Relaxed structures from a DFT study of HBr adsorbed on hydroxylated anatase TiO2(001), with 4.7 terminal OH per nm²

They can include metastable forms and reference structures, such as a clean host or a free molecule. Learned potentials proposed many of the starting structures, and made any amorphous part.

A slab (BrH13O78Ti36), relaxed in r2SCAN+rVV10 with the first 63 atoms held:
128
Lattice="11.3252 0 0 0 11.3252 0 0 0 29" pbc="T T F"
H 8.209 0.358 5
H 1.219 0.565 5.51
H 5.074 3.08 5.616
O 7.602 0.597 5.709
H 11.316 2.146 5.725
O 0.296 0.587 5.818
O 3.492 0.589 5.821
H 3.692 1.567 5.768
H 7.426 2.144 5.76
O 11.254 3.138 5.788
O 4.137 3.077 5.883
O 7.269 3.125 5.881
O 0.017 5.879 6.621
O 3.733 5.895 6.627
O 7.56 5.909 6.598
O 11.28 9.149 6.622
O 3.805 9.166 6.598
O 7.571 9.197 6.658
Ti 11.31 4.165 7.205
Ti 3.755 10.856 7.22
Ti 7.536 10.867 7.233
Ti 3.772 4.221 7.28
Ti 7.527 4.213 7.252
Ti 11.322 10.812 7.269
Ti -0.001 7.499 7.414
Ti 3.772 7.538 7.405
Ti 7.549 7.511 7.417
O 9.453 11.131 7.65
O 5.666 11.151 7.643
O 1.909 3.917 7.657
O 9.411 4.004 7.693
O 5.644 4.198 7.778
O 5.663 7.532 7.775
O 9.434 7.519 7.785
O 1.884 7.566 7.78
O 1.871 10.9 7.752
O 3.765 3.738 9.233
O 7.541 3.722 9.218
O 11.323 3.737 9.187
O 7.551 11.246 9.197
O 11.315 11.25 9.237
O 3.781 11.277 9.204
O 3.774 7.502 9.328
O 7.546 7.479 9.333
O 11.324 7.494 9.337
Ti 1.874 3.714 9.639
Ti 9.431 3.734 9.633
Ti 5.655 11.305 9.639
Ti 9.438 11.298 9.65
Ti 5.659 3.75 9.663
Ti 1.887 7.501 9.727
Ti 5.658 7.518 9.728
Ti 9.437 7.51 9.728
Ti 1.89 11.271 9.658
O 1.877 1.839 10.058
O 5.665 1.846 10.059
O 9.434 1.844 10.06
O 1.883 5.615 10.093
O 5.657 5.631 10.125
O 9.435 5.617 10.103
O 1.894 9.389 10.119
O 5.66 9.404 10.093
O 9.427 9.398 10.096
O 5.671 11.296 11.63
O 9.438 11.29 11.629
O 1.896 3.716 11.672
O 5.653 3.724 11.687
O 9.422 3.72 11.682
O 1.873 7.506 11.679
O 5.661 7.52 11.692
O 9.437 7.509 11.685
O 1.876 11.288 11.652
Ti 1.872 9.408 12.038
Ti 5.668 9.419 12.027
Ti 9.439 9.41 12.031
Ti 1.869 1.853 12.102
Ti 5.681 1.857 12.09
Ti 9.442 1.853 12.096
Ti 1.868 5.604 12.105
Ti 5.663 5.606 12.118
Ti 9.431 5.596 12.124
O 3.772 9.39 12.422
O 7.55 9.383 12.425
O 11.32 9.385 12.437
O 0.001 1.824 12.527
O 3.781 1.773 12.526
O 7.546 1.803 12.523
O 3.769 5.619 12.527
O 11.319 5.586 12.543
O 7.534 5.609 12.561
O 9.43 1.63 14.047
O 1.892 5.967 14.022
O 1.889 9.444 13.989
O 5.659 9.473 13.975
O 9.433 9.465 13.984
O 1.898 1.712 14.078
O 5.669 1.742 14.074
O 5.626 5.838 14.084
O 9.434 5.901 14.051
Ti 3.771 9.423 14.322
Ti 7.551 9.408 14.342
Ti 11.321 9.419 14.365
Ti 3.78 1.438 14.467
Ti 7.546 1.427 14.518
Ti 11.311 1.431 14.535
Ti 3.768 6.099 14.473
Ti 7.546 6.068 14.54
Ti 11.318 6.093 14.523
O 3.785 7.781 15.092
O 7.525 7.794 15.123
O 11.316 7.803 15.149
O 0.022 11.082 15.136
O 3.777 11.114 15.07
O 7.542 11.092 15.113
O 0.092 5.034 15.911
O 3.582 4.966 15.93
O 7.544 5.033 15.941
O 7.634 2.469 16.032
O 11.248 2.484 15.989
H 3.853 3.495 16.037
H 11.301 4.041 16.002
O 3.844 2.475 16.065
H 7.556 4.043 16.061
H 2.751 5.051 16.424
H 8.193 2.19 16.767
H 0.523 2.26 16.791
H 3.185 2.221 16.877
Br 1.907 1.951 18.214

A slab (BrH13O78Ti36), relaxed in r2SCAN+rVV10 with the first 63 atoms held:
128
Lattice="11.3252 0 0 0 11.3252 0 0 0 29" pbc="T T F"
H 8.209 0.358 5
H 1.219 0.565 5.51
H 5.074 3.08 5.616
O 7.602 0.597 5.709
H 11.316 2.146 5.725
O 0.296 0.587 5.818
O 3.492 0.589 5.821
H 3.692 1.567 5.768
H 7.426 2.144 5.76
O 11.254 3.138 5.788
O 4.137 3.077 5.883
O 7.269 3.125 5.881
O 0.017 5.879 6.621
O 3.733 5.895 6.627
O 7.56 5.909 6.598
O 11.28 9.149 6.622
O 3.805 9.166 6.598
O 7.571 9.197 6.658
Ti 11.31 4.165 7.205
Ti 3.755 10.856 7.22
Ti 7.536 10.867 7.233
Ti 3.772 4.221 7.28
Ti 7.527 4.213 7.252
Ti 11.322 10.812 7.269
Ti -0.001 7.499 7.414
Ti 3.772 7.538 7.405
Ti 7.549 7.511 7.417
O 9.453 11.131 7.65
O 5.666 11.151 7.643
O 1.909 3.917 7.657
O 9.411 4.004 7.693
O 5.644 4.198 7.778
O 5.663 7.532 7.775
O 9.434 7.519 7.785
O 1.884 7.566 7.78
O 1.871 10.9 7.752
O 3.765 3.738 9.233
O 7.541 3.722 9.218
O 11.323 3.737 9.187
O 7.551 11.246 9.197
O 11.315 11.25 9.237
O 3.781 11.277 9.204
O 3.774 7.502 9.328
O 7.546 7.479 9.333
O 11.324 7.494 9.337
Ti 1.874 3.714 9.639
Ti 9.431 3.734 9.633
Ti 5.655 11.305 9.639
Ti 9.438 11.298 9.65
Ti 5.659 3.75 9.663
Ti 1.887 7.501 9.727
Ti 5.658 7.518 9.728
Ti 9.437 7.51 9.728
Ti 1.89 11.271 9.658
O 1.877 1.839 10.058
O 5.665 1.846 10.059
O 9.434 1.844 10.06
O 1.883 5.615 10.093
O 5.657 5.631 10.125
O 9.435 5.617 10.103
O 1.894 9.389 10.119
O 5.66 9.404 10.093
O 9.427 9.398 10.096
O 5.653 11.286 11.601
O 9.441 11.296 11.64
O 1.871 3.721 11.673
O 5.672 3.722 11.694
O 9.426 3.727 11.677
O 1.892 7.51 11.673
O 5.655 7.519 11.701
O 9.426 7.509 11.686
O 1.882 11.291 11.653
Ti 1.885 9.41 12.04
Ti 5.658 9.409 12.031
Ti 9.43 9.416 12.03
Ti 5.663 1.827 12.078
Ti 1.881 1.856 12.106
Ti 9.435 1.871 12.094
Ti 1.877 5.608 12.098
Ti 5.668 5.587 12.125
Ti 9.429 5.605 12.127
O 3.772 9.42 12.441
O 7.543 9.409 12.426
O 11.322 9.375 12.427
O 3.771 1.849 12.523
O 7.556 1.817 12.515
O 11.312 1.821 12.543
O 3.775 5.613 12.531
O 11.32 5.598 12.541
O 7.538 5.621 12.574
O 5.669 1.395 13.969
O 1.893 6.013 13.998
O 1.883 9.421 13.994
O 9.434 9.419 13.975
O 5.657 9.499 13.986
O 1.888 1.657 14.069
O 9.419 1.731 14.099
O 5.629 5.784 14.115
O 9.446 5.875 14.065
Ti 7.546 9.41 14.35
Ti 11.319 9.39 14.342
Ti 3.774 9.432 14.359
Ti 3.793 1.412 14.486
Ti 7.546 1.392 14.485
Ti 11.312 1.427 14.519
Ti 0.004 6.075 14.515
Ti 3.77 6.095 14.479
Ti 7.553 6.06 14.562
O 3.808 7.78 15.106
O 7.516 7.781 15.124
O 11.31 7.78 15.146
O 7.608 11.058 15.144
O 11.314 11.084 15.084
O 3.704 11.059 15.209
O 4.054 2.512 15.846
O 7.159 2.523 15.877
H 3.838 3.49 15.942
O 0.206 4.997 15.898
O 3.433 4.978 15.915
H 0.091 4.016 16.043
O 7.615 5.062 15.999
O 0.038 2.437 16.055
H 6.22 2.524 16.14
H 7.543 4.072 16.06
H 2.505 4.996 16.205
H 2.726 0.02 16.81
H 0.486 2.016 16.809
Br 1.94 0.286 17.993

A slab (BrH13O78Ti36), relaxed in r2SCAN+rVV10 with the first 63 atoms held:
128
Lattice="11.3252 0 0 0 11.3252 0 0 0 29" pbc="T T F"
H 8.209 0.358 5
H 1.219 0.565 5.51
H 5.074 3.08 5.616
O 7.602 0.597 5.709
H 11.316 2.146 5.725
O 0.296 0.587 5.818
O 3.492 0.589 5.821
H 3.692 1.567 5.768
H 7.426 2.144 5.76
O 11.254 3.138 5.788
O 4.137 3.077 5.883
O 7.269 3.125 5.881
O 0.017 5.879 6.621
O 3.733 5.895 6.627
O 7.56 5.909 6.598
O 11.28 9.149 6.622
O 3.805 9.166 6.598
O 7.571 9.197 6.658
Ti 11.31 4.165 7.205
Ti 3.755 10.856 7.22
Ti 7.536 10.867 7.233
Ti 3.772 4.221 7.28
Ti 7.527 4.213 7.252
Ti 11.322 10.812 7.269
Ti -0.001 7.499 7.414
Ti 3.772 7.538 7.405
Ti 7.549 7.511 7.417
O 9.453 11.131 7.65
O 5.666 11.151 7.643
O 1.909 3.917 7.657
O 9.411 4.004 7.693
O 5.644 4.198 7.778
O 5.663 7.532 7.775
O 9.434 7.519 7.785
O 1.884 7.566 7.78
O 1.871 10.9 7.752
O 3.765 3.738 9.233
O 7.541 3.722 9.218
O 11.323 3.737 9.187
O 7.551 11.246 9.197
O 11.315 11.25 9.237
O 3.781 11.277 9.204
O 3.774 7.502 9.328
O 7.546 7.479 9.333
O 11.324 7.494 9.337
Ti 1.874 3.714 9.639
Ti 9.431 3.734 9.633
Ti 5.655 11.305 9.639
Ti 9.438 11.298 9.65
Ti 5.659 3.75 9.663
Ti 1.887 7.501 9.727
Ti 5.658 7.518 9.728
Ti 9.437 7.51 9.728
Ti 1.89 11.271 9.658
O 1.877 1.839 10.058
O 5.665 1.846 10.059
O 9.434 1.844 10.06
O 1.883 5.615 10.093
O 5.657 5.631 10.125
O 9.435 5.617 10.103
O 1.894 9.389 10.119
O 5.66 9.404 10.093
O 9.427 9.398 10.096
O 5.642 11.283 11.597
O 9.438 11.3 11.636
O 1.873 3.728 11.673
O 5.673 3.73 11.691
O 9.421 3.732 11.679
O 1.88 7.507 11.684
O 5.651 7.519 11.7
O 9.439 7.513 11.69
O 1.889 11.293 11.651
Ti 1.879 9.411 12.043
Ti 5.648 9.409 12.031
Ti 9.44 9.418 12.03
Ti 5.649 1.822 12.073
Ti 1.883 1.851 12.113
Ti 9.441 1.862 12.103
Ti 1.872 5.601 12.104
Ti 5.648 5.583 12.114
Ti 9.451 5.597 12.117
O 3.768 9.439 12.439
O 11.32 9.442 12.432
O 7.542 9.451 12.423
O 7.546 1.835 12.503
O 3.774 1.869 12.518
O 3.779 5.641 12.542
O 11.316 5.626 12.531
O 11.315 1.843 12.551
O 7.537 5.678 12.56
O 5.666 1.346 13.943
O 1.883 5.884 14.039
O 1.879 9.363 13.994
O 5.66 9.407 13.984
O 9.427 9.378 13.974
O 1.907 1.616 14.054
O 9.397 1.665 14.071
O 5.651 5.675 14.14
O 9.434 5.776 14.092
Ti 7.546 9.403 14.329
Ti 7.536 1.38 14.448
Ti 3.766 9.396 14.357
Ti 11.317 9.419 14.36
Ti -0.001 1.438 14.538
Ti 3.79 1.375 14.489
Ti 3.773 6.034 14.514
Ti 7.548 6.031 14.498
Ti 0.009 6.076 14.538
O 7.526 7.697 15.049
O 3.802 7.711 15.095
O 11.29 7.753 15.122
O 7.584 11.035 15.118
O 11.306 11.048 15.132
O 3.74 11.011 15.156
O 4.12 2.482 15.833
O 7.116 2.579 15.792
O 0.018 2.501 15.915
H 6.168 2.544 16.033
H 3.873 3.447 15.963
H 0.073 3.495 16.032
O 3.498 4.949 15.983
O 0.156 5.057 16.019
H 7.504 4.01 16.09
O 7.63 5.019 16.11
H 2.63 5.012 16.41
H 10.898 5.338 16.822
H 8.3 5.311 16.908
Br 9.534 5.873 18.178
